Relaxed surfaces of CaCu4Ag (Cmmm)

Miller indices refer to the conventional cell with roughly a = 5.0 Å, b = 9.3 Å, c = 4.1 Å. A slab's termination, or an adsorbate's site, needn't be the most stable one. Unless it was free, the lattice is the bulk crystal's, which may come from another functional.

A (010) slab (3 Ag, 3 Ca and 12 Cu atoms), relaxed in r2SCAN with the first 6 atoms held:
18
Lattice="4.0825 0 0 0 4.9571 0 0 0 27.3852" pbc="T T F"
Cu 0 2.479 12.228
Cu 2.041 1.239 12.799
Cu 2.041 3.718 12.799
Cu 0 0 13.37
Ag 2.041 0 15.158
Ca 0 2.479 15.158
Cu 0 0 7.656
Cu 2.041 1.207 8.169
Cu 2.041 3.75 8.169
Cu 0 2.479 8.498
Ca 0 0 10.414
Ag 2.041 2.479 10.447
Cu 0 0 16.952
Cu 2.041 1.233 17.516
Cu 2.041 3.724 17.516
Cu 0 2.479 18.094
Ag 2.041 2.479 19.837
Ca 0 0 19.855

A (110) slab (4 Ag, 4 Ca and 16 Cu atoms), relaxed in r2SCAN with the first 12 atoms held:
24
Lattice="4.0825 0 0 0 5.3291 0 0 0 31.2105" pbc="T T F"
Cu 0 5.041 11.898
Cu 2.041 0.794 12.73
Ag 2.041 3.458 12.73
Cu 0 1.876 13.561
Cu 2.041 1.947 14.924
Ca 0 4.611 14.924
Cu 0 2.017 16.287
Ag 2.041 0.435 17.118
Cu 2.041 3.099 17.118
Cu 0 4.181 17.949
Ca 0 1.588 19.312
Cu 2.041 4.252 19.312
Cu 0 2.672 7.778
Ag 2.041 1.098 8.301
Cu 2.041 3.723 8.455
Cu 0 4.896 9.111
Ca 0 2.288 10.536
Cu 2.041 4.982 10.538
Cu 0 4.325 20.679
Cu 2.041 0.065 21.528
Ag 2.041 2.765 21.534
Cu 0 1.187 22.314
Cu 2.041 1.227 23.639
Ca 0 3.945 23.689

A (131) slab (10 Ag, 10 Ca and 40 Cu atoms), relaxed in r2SCAN:
60
Lattice="6.4218 0 0 1.3641 13.3567 0 0 0 26.1505" pbc="T T F"
Cu 6.156 0.083 7.852
Cu 5.262 13.178 8.546
Ca 1.885 2.212 8.556
Ag 5.086 2.254 8.633
Cu 4.628 6.502 8.562
Ca 2.603 8.887 8.608
Cu 2.223 5.648 8.72
Ag 5.793 8.83 8.688
Cu 2.956 12.275 8.698
Cu 6.42 4.694 8.829
Cu 7.125 11.26 8.799
Cu 4.133 4.453 9.718
Cu 4.861 11.101 9.734
Cu 1.886 4.261 10.666
Cu 2.608 10.924 10.691
Ca 5.771 0.014 10.811
Cu 6.04 3.363 10.846
Ag 3.222 6.676 10.873
Ca 6.438 6.692 10.889
Cu 6.772 9.99 10.854
Ag 3.923 13.344 10.86
Cu 3.779 2.393 10.993
Cu 4.49 9.062 11.023
Cu 1.533 2.204 11.936
Cu 2.249 8.874 11.982
Cu 5.717 2.06 12.897
Cu 6.426 8.743 12.944
Cu 3.468 1.108 13.064
Ag 0.616 4.434 13.075
Ca 3.826 4.434 13.075
Cu 4.184 7.761 13.086
Ag 1.298 11.113 13.075
Ca 4.509 11.113 13.075
Cu 1.227 0.126 13.206
Cu 1.936 6.809 13.254
Cu 6.12 6.665 14.214
Cu 6.768 13.352 14.169
Cu 4.527 13.163 15.127
Cu 3.874 6.476 15.158
Ca 1.215 2.177 15.262
Ag 4.431 2.193 15.278
Cu 1.613 5.506 15.304
Ca 1.882 8.854 15.34
Ag 5.094 8.881 15.29
Cu 2.246 12.236 15.297
Cu 5.767 4.608 15.485
Cu 6.409 11.302 15.459
Cu 3.52 4.416 16.432
Cu 4.156 11.125 16.417
Cu 1.233 4.175 17.322
Cu 5.43 3.221 17.43
Cu 1.892 10.966 17.351
Ag 1.86 0.039 17.463
Ag 2.567 6.615 17.518
Cu 6.061 9.95 17.452
Ca 6.414 13.339 17.543
Cu 3.025 2.367 17.588
Ca 5.768 6.657 17.594
Cu 3.755 9.048 17.604
Cu 1.497 8.785 18.299

A (001) slab (4 Ag, 4 Ca and 16 Cu atoms), relaxed in r2SCAN with the first 12 atoms held:
24
Lattice="4.9571 0 0 2.4786 4.7176 0 0 0 29.3086" pbc="T T F"
Ag 2.479 0 11.592
Cu 1.239 2.359 11.592
Cu 3.718 2.359 11.592
Ca 0 0 13.634
Cu 2.479 1.788 13.634
Cu 4.957 2.93 13.634
Ag 2.479 0 15.675
Cu 1.239 2.359 15.675
Cu 3.718 2.359 15.675
Ca 0 0 17.716
Cu 2.479 1.788 17.716
Cu 4.957 2.93 17.716
Ag 2.479 0 7.53
Cu 1.239 2.359 7.594
Cu 3.718 2.359 7.594
Ca 0 0 9.455
Cu 2.479 1.763 9.569
Cu 4.957 2.955 9.569
Cu 1.239 2.359 19.743
Cu 3.718 2.359 19.743
Ag 2.479 0 19.801
Ca 0 0 21.835
Cu 2.479 1.872 21.765
Cu 4.957 2.845 21.765

A (010) slab (12 Ag, 12 Ca and 48 Cu atoms), relaxed in r2SCAN:
72
Lattice="6.4218 0 0 2.4624 12.6053 0 0 0 29.1728" pbc="T T F"
Ag 3.259 0.087 7.599
Ag 6.986 3.06 7.595
Ca 3.795 3.204 7.668
Ca 2.491 12.552 7.672
Cu 1.911 1.576 9.34
Cu 5.796 4.747 9.332
Cu 6.915 11.014 9.345
Cu 3.145 7.88 9.422
Cu 4.163 0.783 9.92
Cu 6.083 2.372 9.919
Cu 1.612 3.938 9.887
Cu 3.549 5.514 9.891
Cu 5.392 7.067 9.918
Cu 7.321 8.692 9.923
Cu 2.739 10.246 9.899
Cu 4.677 11.823 9.892
Cu 1.266 6.314 10.253
Cu 5.023 9.444 10.255
Cu 3.845 3.162 10.501
Cu 8.865 12.599 10.509
Ag 2.524 4.758 12.233
Ca 5.766 4.762 12.208
Ca 3.143 7.88 12.205
Ag 6.354 7.877 12.219
Ag 3.768 11.001 12.235
Ca 6.944 10.995 12.223
Ca 1.916 1.579 12.251
Ag 5.126 1.579 12.254
Cu 3.83 3.163 14.004
Cu 1.234 6.31 14.027
Cu 5.054 9.446 14.032
Cu 8.88 12.593 13.995
Cu 4.168 0.788 14.586
Cu 6.082 2.361 14.593
Cu 1.573 3.945 14.585
Cu 3.487 5.516 14.592
Cu 5.399 7.09 14.586
Cu 7.311 8.665 14.581
Cu 2.802 10.236 14.588
Cu 4.715 11.82 14.579
Cu 5.743 4.735 15.14
Cu 3.142 7.871 15.145
Cu 1.918 1.588 15.178
Cu 6.967 11.018 15.168
Ag 7.029 3.18 16.938
Ag 1.852 9.423 16.94
Ag 5.672 12.602 16.919
Ca 8.881 12.602 16.922
Ca 3.853 3.186 16.95
Ca 1.233 6.301 16.968
Ag 4.444 6.304 16.954
Ca 5.031 9.419 16.965
Cu 1.932 1.582 18.664
Cu 6.953 11.019 18.672
Cu 5.774 4.737 18.918
Cu 3.109 7.867 18.92
Cu 4.172 0.793 19.252
Cu 6.12 2.358 19.28
Cu 1.636 3.935 19.273
Cu 3.476 5.489 19.25
Cu 5.406 7.114 19.255
Cu 7.248 8.667 19.281
Cu 2.763 10.243 19.286
Cu 4.715 11.809 19.254
Cu 0.002 0 19.833
Cu 3.882 3.167 19.828
Cu 1.23 6.301 19.751
Cu 5.001 9.434 19.841
Ca 1.885 1.629 21.5
Ca 7.002 10.977 21.505
Ag 5.076 1.489 21.574
Ag 3.811 11.121 21.578
